Relaxed surfaces of La3MoO6 (R-3)

Miller indices refer to the conventional cell with roughly a = 10.1 Å, c = 11.4 Å. A slab's termination, or an adsorbate's site, needn't be the most stable one. Unless it was free, the lattice is the bulk crystal's, which may come from another functional.

A (11-20) slab with H added as an adsorbate (1 H, 12 La, 4 Mo and 24 O atoms, net moment 1 μB), relaxed in r2SCAN+U with the first 11 atoms held:
41
Lattice="6.9276 0 0 -0.8689 9.445 0 0 0 25.6569" pbc="T T F"
La 1.445 2.15 6.859
O 5.638 8.192 7.363
O 2.012 4.029 7.477
La 3.375 8.443 7.642
O 6.532 1.845 7.948
O 2.201 0.403 8.162
La -0.067 6.269 8.195
O 2.362 6.718 8.406
O 5.042 5.027 8.711
Mo 0.112 0.041 8.983
Mo 2.946 4.851 9.245
O 4.127 9.295 9.621
La 6.061 3.208 9.929
O 0.86 4.869 9.96
O -0.296 7.706 10.088
O 3.66 3.04 10.295
La 2.866 0.868 10.544
O 0.522 1.245 10.725
O 3.355 5.763 11.18
La 4.583 7.74 11.483
La 1.087 6.474 11.682
O 2.336 8.433 12.028
O 5.942 3.488 12.4
La 3.585 3.857 12.602
O 2.759 1.675 12.826
O 5.967 6.54 13.072
La 0.371 1.544 13.21
O 4.719 9.354 13.329
O 1.538 4.901 13.553
Mo 2.592 9.365 13.931
Mo 6.411 4.721 14.104
O 0.541 9.217 14.523
O 4.345 4.467 14.904
O 3.254 7.624 15
La 5.705 7.858 15.009
O -0.173 2.895 15.183
La 2.258 5.782 15.601
O 3.805 1.08 15.801
O -0.017 5.957 15.754
H 2.956 0.889 16.222
La 5.03 2.985 16.415

A (11-20) slab with H added as an adsorbate (1 H, 12 La, 4 Mo and 24 O atoms, net moment 0.8 μB), relaxed in r2SCAN+U with the first 11 atoms held:
41
Lattice="6.9276 0 0 -0.8689 9.445 0 0 0 25.6569" pbc="T T F"
La 1.445 2.15 6.859
O 5.638 8.192 7.363
O 2.012 4.029 7.477
La 3.375 8.443 7.642
O 6.532 1.845 7.948
O 2.201 0.403 8.162
La -0.067 6.269 8.195
O 2.362 6.718 8.406
O 5.042 5.027 8.711
Mo 0.112 0.041 8.983
Mo 2.946 4.851 9.245
O 4.127 9.296 9.62
La 6.062 3.207 9.93
O 0.859 4.869 9.96
O -0.297 7.705 10.089
O 3.661 3.041 10.296
La 2.867 0.87 10.545
O 0.524 1.245 10.724
O 3.353 5.763 11.179
La 4.581 7.738 11.481
La 1.085 6.473 11.683
O 2.33 8.437 12.023
O 5.943 3.485 12.4
La 3.587 3.858 12.602
O 2.766 1.676 12.835
O 5.963 6.535 13.069
La 0.374 1.539 13.212
O 4.721 9.35 13.323
O 1.535 4.893 13.551
Mo 2.596 9.358 13.927
Mo 6.41 4.717 14.102
O 0.541 9.214 14.517
O 4.34 4.45 14.909
O 3.25 7.591 14.955
La 5.703 7.857 15.005
O -0.164 2.896 15.181
La 2.253 5.772 15.601
O 3.895 1.015 15.831
O -0.021 5.952 15.755
H 3.083 0.797 16.313
La 5.045 2.985 16.421

A (11-20) slab with H added as an adsorbate (1 H, 12 La, 4 Mo and 24 O atoms, net moment 0.8 μB), relaxed in r2SCAN+U with the first 11 atoms held:
41
Lattice="6.9276 0 0 -0.8689 9.445 0 0 0 25.6569" pbc="T T F"
La 1.445 2.15 6.859
O 5.638 8.192 7.363
O 2.012 4.029 7.477
La 3.375 8.443 7.642
O 6.532 1.845 7.948
O 2.201 0.403 8.162
La -0.067 6.269 8.195
O 2.362 6.718 8.406
O 5.042 5.027 8.711
Mo 0.112 0.041 8.983
Mo 2.946 4.851 9.245
O 4.135 9.291 9.613
La 6.078 3.21 9.919
O 0.854 4.876 9.973
O -0.312 7.693 10.089
O 3.681 3.041 10.29
La 2.891 0.861 10.519
O 0.554 1.286 10.703
O 3.298 5.728 11.192
La 4.558 7.667 11.446
La 1.039 6.47 11.738
O 2.28 8.436 11.943
O 5.943 3.51 12.434
La 3.573 3.839 12.573
O 2.815 1.659 12.863
O 5.935 6.507 13.14
O 4.736 9.319 13.147
La 0.415 1.544 13.178
O 1.471 4.837 13.609
Mo 2.649 9.279 13.869
Mo 6.331 4.652 14.16
O 0.544 9.139 14.413
O 3.22 7.355 14.588
O 4.273 4.279 14.908
La 5.577 8.054 14.961
O -0.154 2.842 15.159
La 2.39 5.646 15.527
O 4.621 0.453 15.664
O -0.104 5.932 15.934
La 4.926 2.442 16.258
H -0.496 5.564 16.738

A (11-20) slab with H added as an adsorbate (1 H, 12 La, 4 Mo and 24 O atoms, net moment 0.7 μB), relaxed in r2SCAN+U with the first 11 atoms held:
41
Lattice="6.9276 0 0 -0.8689 9.445 0 0 0 25.6569" pbc="T T F"
La 1.445 2.15 6.859
O 5.638 8.192 7.363
O 2.012 4.029 7.477
La 3.375 8.443 7.642
O 6.532 1.845 7.948
O 2.201 0.403 8.162
La -0.067 6.269 8.195
O 2.362 6.718 8.406
O 5.042 5.027 8.711
Mo 0.112 0.041 8.983
Mo 2.946 4.851 9.245
O 4.128 9.305 9.624
La 6.062 3.202 9.916
O 0.858 4.87 9.968
O -0.289 7.707 10.092
O 3.661 3.032 10.294
La 2.864 0.854 10.536
O 0.525 1.252 10.73
O 3.34 5.758 11.19
La 4.58 7.731 11.46
La 1.074 6.471 11.69
O 2.327 8.422 12.031
O 5.945 3.49 12.411
La 3.601 3.856 12.592
O 2.794 1.66 12.835
O 5.935 6.533 13.096
La 0.366 1.55 13.215
O 4.744 9.278 13.32
O 1.546 4.904 13.587
Mo 2.634 9.43 13.935
Mo 6.389 4.705 14.132
O 0.581 9.209 14.458
O 4.32 4.438 14.902
La 5.822 7.892 15
O -0.093 2.916 15.158
O 3.216 7.712 15.407
O 4.192 0.921 15.7
La 2.225 5.523 15.671
O 0.041 5.965 15.763
H 3.118 8.461 16.032
La 5.006 2.728 16.378

A (11-20) slab with H added as an adsorbate (1 H, 12 La, 4 Mo and 24 O atoms, net moment 0.6 μB), relaxed in r2SCAN+U with the first 11 atoms held:
41
Lattice="6.9276 0 0 -0.8689 9.445 0 0 0 25.6569" pbc="T T F"
La 1.445 2.15 6.859
O 5.638 8.192 7.363
O 2.012 4.029 7.477
La 3.375 8.443 7.642
O 6.532 1.845 7.948
O 2.201 0.403 8.162
La -0.067 6.269 8.195
O 2.362 6.718 8.406
O 5.042 5.027 8.711
Mo 0.112 0.041 8.983
Mo 2.946 4.851 9.245
O 4.128 9.3 9.632
La 6.045 3.206 9.895
O 0.858 4.864 9.958
O -0.287 7.707 10.092
O 3.658 3.028 10.306
La 2.859 0.853 10.549
O 0.517 1.262 10.73
O 3.366 5.744 11.191
La 4.587 7.721 11.456
La 1.101 6.461 11.675
O 2.336 8.424 12.051
O 5.957 3.506 12.402
La 3.591 3.844 12.623
O 2.746 1.66 12.851
O 5.996 6.603 13.101
La 0.333 1.641 13.174
O 4.799 9.317 13.299
O 1.546 4.9 13.552
Mo 2.731 9.414 13.958
Mo 6.412 4.745 14.127
O 0.649 9.413 14.85
O 4.352 4.502 14.89
O 3.279 7.601 15.001
La 5.604 7.818 15.039
O -0.087 2.941 15.14
H 1.792 0.498 15.612
O 4.177 1.076 15.62
La 2.271 5.722 15.602
O 0.002 6.033 15.736
La 5.014 2.823 16.386

A (11-20) slab with H added as an adsorbate (1 H, 12 La, 4 Mo and 24 O atoms, net moment 1 μB), relaxed in r2SCAN+U with the first 11 atoms held:
41
Lattice="6.9276 0 0 -0.8689 9.445 0 0 0 25.6569" pbc="T T F"
La 1.445 2.15 6.859
O 5.638 8.192 7.363
O 2.012 4.029 7.477
La 3.375 8.443 7.642
O 6.532 1.845 7.948
O 2.201 0.403 8.162
La -0.067 6.269 8.195
O 2.362 6.718 8.406
O 5.042 5.027 8.711
Mo 0.112 0.041 8.983
Mo 2.946 4.851 9.245
O 4.127 9.295 9.621
La 6.061 3.208 9.929
O 0.86 4.869 9.959
O -0.296 7.706 10.088
O 3.661 3.04 10.296
La 2.866 0.868 10.544
O 0.521 1.245 10.725
O 3.357 5.762 11.18
La 4.583 7.741 11.484
La 1.088 6.474 11.682
O 2.336 8.434 12.03
O 5.944 3.491 12.401
La 3.586 3.858 12.604
O 2.757 1.677 12.825
O 5.969 6.542 13.072
La 0.368 1.546 13.21
O 4.719 9.355 13.331
O 1.541 4.904 13.554
Mo 2.59 9.369 13.933
Mo 6.415 4.723 14.105
O 0.54 9.223 14.524
O 4.347 4.473 14.902
O 3.257 7.631 15.005
La 5.707 7.859 15.009
O -0.172 2.897 15.186
La 2.262 5.787 15.603
O 3.782 1.105 15.796
O -0.014 5.958 15.755
H 2.906 0.952 16.178
La 5.028 2.993 16.417

A (11-20) slab (12 La, 4 Mo and 24 O atoms), relaxed in r2SCAN+U with the first 11 atoms held:
40
Lattice="6.9276 0 0 -0.8689 9.445 0 0 0 25.6569" pbc="T T F"
La 1.445 2.15 6.859
O 5.638 8.192 7.363
O 2.012 4.029 7.477
La 3.375 8.443 7.642
O 6.532 1.845 7.948
O 2.201 0.403 8.162
La -0.067 6.269 8.195
O 2.362 6.718 8.406
O 5.042 5.027 8.711
Mo 0.112 0.041 8.983
Mo 2.946 4.851 9.245
O 4.129 9.295 9.603
La 6.073 3.208 9.946
O 0.852 4.874 9.958
O -0.307 7.698 10.076
O 3.678 3.049 10.3
La 2.884 0.874 10.544
O 0.546 1.27 10.705
O 3.314 5.734 11.184
La 4.558 7.693 11.452
La 1.057 6.481 11.699
O 2.303 8.436 11.971
O 5.936 3.46 12.446
La 3.598 3.853 12.61
O 2.802 1.678 12.849
O 5.921 6.477 13.077
La 0.407 1.521 13.207
O 4.761 9.298 13.199
O 1.488 4.883 13.55
Mo 2.665 9.326 13.911
Mo 6.373 4.69 14.169
O 0.569 9.151 14.444
O 3.252 7.468 14.77
O 4.286 4.334 14.99
La 5.682 7.903 14.958
O -0.045 2.886 15.203
La 2.241 5.732 15.513
O 4.449 0.731 15.667
O -0.023 5.98 15.791
La 5.044 2.594 16.301
